Relaxed surfaces of MoBaO4 (I41/a)

Miller indices refer to the conventional cell with roughly a = 5.6 Å, c = 12.8 Å. A slab's termination, or an adsorbate's site, needn't be the most stable one. Unless it was free, the lattice is the bulk crystal's, which may come from another functional.

A (001) slab (4 Ba, 4 Mo and 16 O atoms), relaxed in r2SCAN:
24
Lattice="5.615 0 0 0 5.615 0 0 0 27.3496" pbc="T T F"
O 3.581 3 8.012
O 2.034 5.423 8.012
Ba 0 1.404 8.922
Mo 2.807 4.211 9.014
O 1.503 3.415 9.956
O 4.112 5.007 9.956
O 1.496 0.688 11.066
O 4.119 2.119 11.066
Mo 2.807 1.404 12.032
Ba 0 4.211 12.099
O 3.484 0.118 13.04
O 2.131 2.689 13.04
O 0.676 0.118 14.31
O 4.939 2.689 14.31
Mo 0 1.404 15.318
Ba 2.807 4.211 15.251
O 4.303 0.688 16.283
O 1.312 2.119 16.283
O 4.311 3.415 17.394
O 1.304 5.007 17.394
Mo 0 4.211 18.335
Ba 2.807 1.404 18.428
O 0.773 3 19.338
O 4.842 5.423 19.338

A (112) slab (8 Ba, 8 Mo and 32 O atoms), relaxed in r2SCAN:
48
Lattice="7.5155 0 0 0 7.9408 0 0 0 29.3385" pbc="T T F"
O 1.672 0.622 7.976
O 5.146 0.337 8.765
O 7.23 6.319 9.02
O 4.545 5.451 9.385
Mo 1.881 1.073 9.606
Mo 5.665 6.841 9.619
O 2.934 2.539 9.66
Ba 5.533 2.857 9.665
Ba 1.917 5.117 9.745
O 0.291 1.574 10.266
O 2.494 7.596 10.529
O 7.18 4.42 11.288
O 5.748 7.274 11.352
O 2.942 4.416 12.12
O 5.089 2.506 12.294
O 2.437 1.615 12.82
Ba 7.303 0.972 12.937
Mo 3.529 2.99 12.995
Mo 7.268 4.933 12.982
Ba 3.547 6.988 12.987
O 0.837 6.333 13.079
O 5.688 5.371 13.66
O 0.367 3.562 13.92
O 5.101 0.582 14.623
O 3.637 3.388 14.716
O 0.855 0.409 15.419
O 3.051 6.54 15.679
Mo 5.209 0.98 16.343
O 0.386 5.578 16.259
Ba 1.435 2.998 16.401
Ba 5.191 4.923 16.351
Mo 1.47 6.978 16.356
O 6.301 2.356 16.518
O 3.65 1.464 17.045
O 5.796 7.495 17.218
O 2.99 4.638 17.986
O 1.558 7.491 18.05
O 6.244 4.315 18.809
O 0.931 2.397 19.072
Ba 6.822 6.794 19.593
Ba 3.205 1.113 19.674
O 5.805 1.432 19.679
Mo 6.858 2.897 19.733
Mo 3.073 5.071 19.72
O 4.193 6.46 19.954
O 1.508 5.592 20.318
O 3.592 3.634 20.573
O 7.066 3.349 21.363

A (101) slab (6 Ba, 6 Mo and 24 O atoms), relaxed in r2SCAN:
36
Lattice="5.615 0 0 -2.8075 6.9715 0 0 0 29.9338" pbc="T T F"
O -0.365 2.285 8.015
Ba 1.339 0.243 8.18
O 3.679 4.666 8.298
O 0.842 5.961 8.852
Mo 4.163 3.168 9.08
O 2.724 2.138 9.351
O -0.044 0.377 10.366
Mo 1.412 6.196 10.491
O -0.699 3.525 10.656
O 2.05 4.728 11.255
O 0.05 6.81 11.453
Ba 1.401 2.151 11.79
Ba -1.404 5.029 12.994
O 5.483 0.321 13.303
O 3.55 2.422 13.537
O 0.727 3.567 14.015
Mo 4.196 0.971 14.327
O 0.062 6.787 14.539
O 2.745 5.082 15.395
Mo 1.419 3.927 15.607
O 4.888 1.331 15.919
O 2.065 2.476 16.397
O 0.132 4.577 16.63
Ba -1.404 6.84 16.94
Ba 4.214 2.747 18.144
O 2.757 5.06 18.481
O 3.565 0.17 18.679
O 0.699 1.373 19.278
Mo 1.396 5.674 19.442
O 0.044 4.521 19.568
O 2.891 2.76 20.582
Mo 1.452 1.73 20.854
O 1.965 5.908 21.082
O 1.936 0.232 21.636
Ba -1.339 4.655 21.754
O 0.365 2.613 21.919

A (114) slab (10 Ba, 10 Mo and 40 O atoms), relaxed in r2SCAN:
60
Lattice="7.9408 0 0 3.9704 10.187 0 0 0 30.2896" pbc="T T F"
O 8.096 8.891 8.11
Mo 7.204 8.793 9.594
Ba 10.839 8.932 9.555
O 5.63 9.713 9.64
O 3.713 1.942 9.752
O 6.865 7.102 9.894
O 6.578 1.306 10.19
O 3.185 6.448 10.439
O 5.481 3.906 10.743
Ba 1.233 1.963 10.762
Mo 5.112 2.201 10.773
O 8.45 9.307 10.782
O 2.354 4.109 11.975
Mo 2.842 5.821 12.037
Ba 6.802 5.707 12.122
O 3.585 9.072 12.165
O 4.632 1.741 12.434
O 9.386 6.721 12.649
O 7.526 3.065 12.792
O 6.331 8.297 12.783
O 4.259 5.98 13.111
O 1.529 0.783 13.154
Mo 4.957 9.28 13.273
Ba 8.921 9.322 13.338
Mo 7.035 2.638 14.438
Ba 3.05 2.74 14.445
O 6.599 0.924 14.571
O 7.453 5.971 14.8
O 5.634 3.64 14.879
O 4.492 8.775 14.905
O 3.449 0.121 15.385
O 2.307 5.256 15.411
O 8.429 2.925 15.489
O 9.282 7.972 15.719
Ba 4.891 6.156 15.845
Mo 8.847 6.259 15.852
Mo 6.954 9.803 17.016
Ba 10.931 9.762 16.952
O 6.411 8.113 17.136
O 3.682 2.917 17.178
O 1.61 0.6 17.506
O 8.356 5.832 17.498
O 6.496 2.175 17.64
O 3.309 7.156 17.855
O 8.327 10.011 18.124
Ba 9.08 3.19 18.167
Mo 5.098 3.075 18.252
O 5.587 4.788 18.315
O 2.459 4.99 19.546
Mo 2.829 6.695 19.517
Ba 6.708 6.934 19.528
O 11.402 9.776 19.508
O 4.756 2.449 19.851
O 9.304 7.591 20.1
O 1.076 1.795 20.395
O 4.228 6.954 20.538
O 6.282 9.371 20.65
Mo 0.737 0.104 20.695
Ba 9.013 10.151 20.734
O 7.786 0.005 22.179
